Relaxed crystal structures

Mn6AlGe (C2/m), relaxed in r2SCAN:
{"group": "C2/m", "cell": {"a": 8.427, "b": 3.943, "c": 7.678, "beta": 118}, "sites": [["Mn", "4i", 0.2467, 0, 0.3806], ["Mn", "4i", 0.255, 0, 0.8707], ["Mn", "4i", 0.4822, 0, 0.241], ["Al", "2a", 0, 0, 0], ["Ge", "2c", 0, 0, 0.5]]}

Mg2Mn3Al (P63/mmc), relaxed in r2SCAN:
{"group": "P6_3/mmc", "cell": {"a": 5.346, "c": 8.363}, "sites": [["Mg", "4f", "1/3", "2/3", 0.0674], ["Mn", "6h", 0.8287, 0.6574, 0.25], ["Al", "2a", 0, 0, 0]]}
